Relaxed structures from a DFT study of a Si vacancy near the interface of pseudomorphic Si0.75Ge0.25 on Si(001)

They can include metastable forms and reference structures, such as a clean host or a free molecule. Learned potentials proposed many of the starting structures, and made any amorphous part.

A periodic cell (Ge60Si419, charge -2), relaxed in HSE06:
479
Lattice="12.174 12.174 0 -12.174 12.174 0 0 0 32.9198" pbc="T T T"
Si -0.608 1.85 0.695
Ge -1.829 5.466 0.723
Si 1.833 6.678 0.713
Si -6.702 7.918 0.71
Si 5.472 7.919 0.712
Ge -3.05 9.128 0.721
Ge 9.123 9.128 0.718
Ge 0.635 10.3 0.697
Si -7.9 11.559 0.718
Si 4.274 11.556 0.722
Si -4.25 12.763 0.698
Si 7.916 12.765 0.692
Si -0.602 14.018 0.702
Si -9.134 15.2 0.714
Si 3.045 15.192 0.718
Si -5.489 16.455 0.695
Si 6.682 16.45 0.697
Ge -1.825 17.641 0.721
Si 1.835 18.848 0.712
Ge 0.633 22.474 0.692
Ge 0.015 0.019 2.09
Si -1.205 3.621 2.118
Si 2.41 4.844 2.066
Si -6.064 6.1 2.061
Si -2.419 7.302 2.131
Si 1.237 8.47 2.118
Si -7.312 9.732 2.091
Si 4.861 9.729 2.097
Si -3.688 10.969 2.105
Si 8.471 10.971 2.095
Ge 0.025 12.189 2.103
Si -8.509 13.383 2.084
Si 3.666 13.375 2.095
Ge -4.855 14.61 2.092
Ge 7.31 14.604 2.096
Si -1.197 15.797 2.114
Si 2.414 17.012 2.064
Si -6.063 18.276 2.062
Si -2.418 19.475 2.127
Si 1.236 20.643 2.112
Ge 4.252 5.489 3.448
Si -4.26 6.697 3.447
Ge 4.255 17.655 3.449
Si -4.257 18.875 3.447
Si -3.009 3.009 3.496
Si 0.606 4.268 3.467
Si -0.586 7.884 3.488
Si -9.128 9.126 3.471
Si 3.047 9.123 3.48
Si -5.499 10.344 3.469
Si 6.674 10.337 3.474
Ge -1.847 11.549 3.526
Ge 10.31 11.56 3.504
Si -10.305 12.776 3.469
Si 1.878 12.763 3.492
Si 5.474 13.945 3.485
Si -6.701 13.964 3.47
Si -2.999 15.193 3.491
Si 0.616 16.434 3.466
Si -0.585 20.058 3.483
Si -4.872 8.506 4.798
Si 7.298 8.502 4.805
Si -9.701 10.966 4.827
Si -6.079 12.169 4.846
Si 3.618 19.482 4.849
Si -1.195 21.874 4.833
Ge 1.212 2.424 4.873
Ge -3.641 4.862 4.87
Si 0.01 6.07 4.868
Si 3.62 7.31 4.858
Si -1.167 9.689 4.867
Si 2.485 10.952 4.857
Si 6.091 12.148 4.87
Si -2.439 13.406 4.912
Si 9.713 13.395 4.92
Ge 1.218 14.593 4.886
Ge -7.298 15.793 4.89
Ge 4.873 15.781 4.894
Ge -3.633 17.042 4.868
Si 0.017 18.237 4.858
Si 1.826 6.671 6.239
Ge -6.687 7.871 6.217
Ge 5.487 7.866 6.231
Ge -3.031 9.07 6.213
Si -7.909 11.611 6.207
Si -4.281 12.81 6.233
Si 1.831 18.842 6.233
Ge -3.028 21.242 6.212
Ge 0.627 22.534 6.229
Si -0.639 1.817 6.278
Si 3.029 3.043 6.292
Si -1.787 5.454 6.263
Ge 0.665 10.325 6.285
Si 4.28 11.567 6.251
Si 7.888 12.768 6.264
Si -0.624 13.979 6.298
Si 3.038 15.197 6.309
Si -5.464 16.43 6.281
Si 6.711 16.399 6.287
Si -1.771 17.627 6.258
Si 0.002 0.023 7.649
Si 2.431 4.87 7.628
Si -2.442 7.24 7.63
Ge -7.285 9.781 7.608
Ge -3.624 10.971 7.623
Si -8.514 13.395 7.625
Si 3.667 13.367 7.644
Si -4.866 14.61 7.626
Si 7.301 14.577 7.646
Si 2.434 17.034 7.636
Si 6.085 18.207 7.639
Si -2.444 19.406 7.616
Si 1.214 20.66 7.588
Si -1.216 3.639 7.651
Si 1.288 8.457 7.669
Ge 4.908 9.74 7.678
Ge 8.517 10.916 7.675
Si 0.024 12.179 7.675
Si -1.208 15.812 7.652
Si -6.086 18.216 7.66
Si 0.612 4.266 9.006
Si 4.238 5.455 9.003
Si -4.264 6.639 8.984
Ge -0.609 7.909 9.015
Si -5.455 10.356 9.012
Si -1.793 11.573 9.044
Si 10.382 11.562 9.028
Si 1.867 12.748 9.03
Si -10.339 12.804 8.995
Si -6.696 14.03 8.984
Si 5.486 13.965 9.018
Si -3.051 15.212 9.006
Si 9.125 15.189 9.009
Si 0.623 16.418 9.018
Si 4.268 17.589 9.004
Si -4.256 18.869 8.985
Ge -0.616 20.082 9.006
Ge 3.011 21.309 9.008
Si 6.743 10.197 9.124
Ge 3.117 8.997 9.159
Si -3.717 17.04 10.329
Si 1.258 2.457 10.365
Si -3.695 4.832 10.362
Si 0.024 6.073 10.396
Ge -4.855 8.501 10.383
Si -1.212 9.76 10.425
Si 2.428 10.912 10.413
Si -9.791 10.986 10.377
Ge 6.125 12.109 10.405
Ge -6.051 12.211 10.378
Si -2.446 13.397 10.37
Si 9.729 13.37 10.378
Si 1.268 14.592 10.37
Si -7.303 15.833 10.362
Si 4.869 15.778 10.394
Si 0.02 18.236 10.391
Ge 3.661 19.425 10.414
Si -1.216 21.933 10.418
Ge 7.151 8.302 10.619
Ge 3.917 7.141 10.691
Ge -0.585 1.797 11.746
Ge -1.866 5.52 11.738
Si 9.115 9.156 11.729
Si -5.59 16.716 11.722
Ge -1.887 17.707 11.727
Si 3.047 3.086 11.755
Si 1.818 6.664 11.773
Si -6.676 7.873 11.799
Si -3.047 9.2 11.786
Si 0.621 10.326 11.786
Ge 4.3 11.347 11.836
Ge -7.951 11.595 11.763
Si 7.95 12.779 11.8
Si -4.254 12.911 11.791
Ge -0.586 13.973 11.753
Si 3.067 15.148 11.776
Si 6.682 16.419 11.76
Si 1.811 18.817 11.797
Si 0.615 22.509 11.767
Si 5.801 6.75 12.71
Si -2.487 7.363 13.143
Si 1.259 8.507 13.132
Si -3.667 11.042 13.14
Si 3.649 13.29 13.143
Si -8.569 13.442 13.137
Si 7.318 14.615 13.128
Si -4.916 14.818 13.068
Si 2.456 16.993 13.145
Si -2.503 19.551 13.131
Si 1.239 20.685 13.121
Ge -1.229 3.666 13.178
Si 2.423 4.885 13.159
Ge 5.01 9.325 13.212
Ge -7.298 9.722 13.18
Si 8.525 10.942 13.154
Si 0.01 12.13 13.162
Ge -1.234 15.856 13.161
Si 6.091 18.233 13.159
Si 0.01 24.303 13.163
Si -4.446 18.996 14.342
Si 4.298 5.651 14.367
Si 0.636 4.262 14.525
Si -4.277 6.717 14.526
Ge -0.62 7.963 14.506
Si -5.449 10.393 14.542
Si -1.835 11.585 14.511
Si 10.344 11.554 14.509
Si 1.829 12.738 14.518
Si -10.348 12.76 14.51
Ge 5.47 13.994 14.528
Ge -6.702 14.078 14.495
Si -3.126 15.312 14.505
Si 9.081 15.251 14.538
Si 0.637 16.436 14.514
Si 4.256 17.649 14.524
Ge -0.635 20.124 14.499
Si 3.013 21.284 14.547
Si 3.032 9.114 14.567
Si 6.715 10.357 14.56
Si -7.307 15.988 15.812
Si -3.753 17.179 15.784
Ge 1.223 2.427 15.916
Si -3.671 4.899 15.904
Ge 0.007 6.083 15.928
Si 3.621 7.3 15.911
Si -4.87 8.548 15.892
Si 7.328 8.545 15.9
Si -1.242 9.793 15.915
Si 2.422 10.942 15.903
Si -9.746 10.954 15.891
Si -6.099 12.205 15.893
Si 6.083 12.153 15.924
Ge -2.486 13.445 15.877
Ge 9.714 13.396 15.905
Ge 1.225 14.595 15.903
Si 4.864 15.854 15.915
Ge 0.008 18.258 15.916
Si 3.649 19.473 15.898
Si -1.23 21.952 15.92
Si 3.095 3.119 17.236
Si 5.474 7.936 17.239
Si -7.923 11.587 17.249
Si -5.495 16.498 17.22
Si -1.914 17.679 17.221
Si -0.624 1.836 17.312
Si -1.859 5.476 17.291
Si 1.846 6.712 17.318
Si -6.699 7.935 17.253
Si -3.054 9.148 17.271
Si 9.131 9.14 17.281
Si 0.592 10.376 17.273
Si 4.244 11.564 17.267
Si -4.307 12.798 17.285
Si 7.873 12.777 17.304
Si -0.639 14.025 17.291
Si 3.066 15.235 17.293
Si 6.688 16.456 17.272
Si 1.853 18.884 17.299
Si 0.604 22.544 17.268
Si -0.005 0.009 18.649
Si -6.096 6.11 18.629
Si 6.077 6.121 18.619
Si -2.445 7.32 18.637
Si 1.205 8.548 18.64
Si 4.861 9.742 18.627
Si -7.313 9.761 18.619
Si -3.672 10.971 18.635
Si 8.513 10.958 18.649
Si -0.022 12.194 18.639
Si -8.511 13.437 18.597
Si 3.653 13.394 18.636
Si 7.293 14.625 18.64
Si -4.894 14.659 18.6
Si -1.265 15.867 18.608
Si -2.438 19.491 18.633
Si 1.218 20.717 18.634
Si -1.234 3.663 18.657
Si 2.434 4.88 18.655
Si 2.435 17.053 18.651
Si 0.602 4.272 20.005
Si 4.265 5.499 19.999
Si -4.271 6.713 19.998
Si -0.617 7.927 19.998
Si 3.036 9.149 19.998
Si -9.131 9.153 19.993
Si -5.492 10.36 19.995
Si 6.682 10.352 20
Si -1.844 11.578 19.998
Si 10.34 11.571 20.006
Si -10.337 12.815 19.977
Si 1.814 12.801 19.991
Si -6.699 14.028 19.982
Si 5.471 14.01 20.003
Si -3.069 15.237 19.983
Si 9.115 15.225 20.011
Si 0.579 16.457 19.977
Si 4.261 17.668 20.004
Si -4.271 18.888 19.99
Si -0.609 20.094 19.992
Si -9.736 10.985 21.347
Si -6.093 12.196 21.347
Si -2.453 13.41 21.349
Si 1.197 14.629 21.344
Si 1.212 2.446 21.36
Si -3.662 4.884 21.362
Si -0.005 6.101 21.361
Si 3.645 7.321 21.359
Si -4.881 8.536 21.361
Si 7.296 8.531 21.362
Si -1.23 9.751 21.359
Si 2.427 10.975 21.357
Si 6.082 12.182 21.361
Si 9.732 13.397 21.366
Si -7.308 15.843 21.358
Si 4.864 15.838 21.363
Si -3.664 17.06 21.352
Si -0.004 18.274 21.358
Si 3.648 19.497 21.358
Si -1.222 21.918 21.359
Si -0.613 1.833 22.722
Si 3.039 3.057 22.719
Si -1.831 5.488 22.721
Si 1.821 6.708 22.722
Si -6.702 7.924 22.723
Si 5.471 7.923 22.723
Si -3.052 9.141 22.723
Si 9.125 9.136 22.722
Si 0.6 10.36 22.717
Si -7.914 11.584 22.715
Si 4.253 11.579 22.72
Si -4.27 12.794 22.717
Si 7.907 12.786 22.726
Si -0.622 14.012 22.711
Si 3.027 15.233 22.711
Si -5.483 16.445 22.721
Si 6.69 16.443 22.726
Si -1.834 17.662 22.715
Si 1.823 18.882 22.719
Si 0.609 22.537 22.71
Si -0.004 0.007 24.082
Si -1.221 3.66 24.082
Si 2.43 4.88 24.082
Si -6.092 6.096 24.084
Si 6.081 6.095 24.083
Si -2.44 7.313 24.083
Si 1.211 8.534 24.081
Si -7.308 9.754 24.079
Si 4.864 9.75 24.081
Si -3.659 10.968 24.082
Si 8.519 10.961 24.086
Si -0.01 12.186 24.077
Si -8.526 13.404 24.081
Si 3.641 13.406 24.076
Si -4.875 14.617 24.081
Si 7.3 14.614 24.084
Si -1.224 15.836 24.078
Si 2.429 17.055 24.08
Si -2.439 19.484 24.082
Si 1.215 20.71 24.077
Si -3.046 3.046 25.445
Si 0.605 4.269 25.445
Si 4.257 5.484 25.444
Si -4.263 6.699 25.445
Si -0.613 7.92 25.445
Si -9.133 9.141 25.44
Si 3.039 9.139 25.442
Si -5.483 10.355 25.444
Si 6.691 10.352 25.445
Si -1.831 11.574 25.444
Si 10.346 11.57 25.447
Si -10.351 12.791 25.443
Si 1.818 12.793 25.439
Si -6.699 14.006 25.443
Si 5.47 14.006 25.439
Si -3.047 15.221 25.443
Si 0.603 16.443 25.441
Si 4.256 17.657 25.443
Si -4.263 18.872 25.444
Si -0.611 20.094 25.441
Si 1.216 2.442 26.807
Si -3.657 4.87 26.806
Si -0.004 6.093 26.808
Si 3.648 7.311 26.801
Si -4.87 8.526 26.804
Si 7.303 8.524 26.804
Si -1.221 9.746 26.806
Si -9.741 10.965 26.804
Si 2.431 10.966 26.802
Si -6.092 12.179 26.806
Si 6.08 12.179 26.803
Si -2.437 13.397 26.809
Si 9.738 13.396 26.809
Si 1.214 14.617 26.805
Si -7.307 15.83 26.805
Si 4.866 15.83 26.803
Si -3.657 17.044 26.806
Si -0.003 18.267 26.805
Si 3.649 19.485 26.8
Si -1.219 21.917 26.807
Si -0.608 1.831 28.171
Si 3.045 3.047 28.169
Si -1.83 5.476 28.168
Si 1.826 6.7 28.166
Si -6.696 7.911 28.161
Si 5.477 7.911 28.161
Si -3.045 9.134 28.169
Si 9.129 9.133 28.168
Si 0.609 10.351 28.165
Si -7.916 11.569 28.17
Si 4.256 11.569 28.167
Si -4.266 12.784 28.168
Si 7.907 12.784 28.165
Si -0.608 14.005 28.171
Si 3.044 15.221 28.166
Si -5.482 16.432 28.17
Si 6.691 16.432 28.168
Si -1.829 17.649 28.167
Si 1.827 18.874 28.165
Si 0.61 22.524 28.165
Si -1.218 3.654 29.538
Si 2.437 4.874 29.527
Si 6.078 6.084 29.527
Si -2.441 7.301 29.525
Si 1.221 8.526 29.528
Si -7.301 9.735 29.521
Si 4.871 9.736 29.52
Si -3.653 10.96 29.532
Si 8.519 10.96 29.53
Si -12.169 12.176 29.527
Si 0.005 12.176 29.528
Si -8.52 13.395 29.535
Si 3.652 13.395 29.532
Si -4.874 14.605 29.535
Si 7.298 14.605 29.532
Si -1.217 15.828 29.538
Si 2.437 17.047 29.526
Si 6.078 18.257 29.527
Si -2.441 19.474 29.524
Si 1.221 20.699 29.527
Si 0.617 4.263 30.892
Si 4.258 5.477 30.9
Si -4.271 6.692 30.885
Si -0.61 7.905 30.879
Si -9.118 9.122 30.889
Si 3.055 9.122 30.889
Si -5.482 10.346 30.89
Si 6.691 10.346 30.888
Si -1.821 11.57 30.887
Si 10.352 11.571 30.885
Si -10.345 12.781 30.895
Si 1.83 12.78 30.895
Si -6.696 13.997 30.906
Si 5.476 13.997 30.902
Si -3.047 15.209 30.896
Si 9.125 15.21 30.893
Si 0.619 16.434 30.893
Si 4.257 17.649 30.9
Si -4.271 18.867 30.884
Si -0.609 20.078 30.877
Si -3.679 4.861 32.242
Si 0.02 6.094 32.249
Si -4.898 8.511 32.245
Si 7.275 8.511 32.243
Si -1.218 9.731 32.224
Si -9.696 10.957 32.24
Si 2.478 10.956 32.243
Si -3.677 17.036 32.24
Si 0.022 18.267 32.247
Si -1.22 21.905 32.22
Si 1.222 2.435 32.256
Si 3.652 7.301 32.269
Si -6.081 12.166 32.265
Si 6.087 12.166 32.261
Si -2.426 13.387 32.265
Si 9.743 13.389 32.261
Si 1.225 14.606 32.259
Si -7.314 15.824 32.267
Si 4.859 15.821 32.267
Si 3.652 19.473 32.268
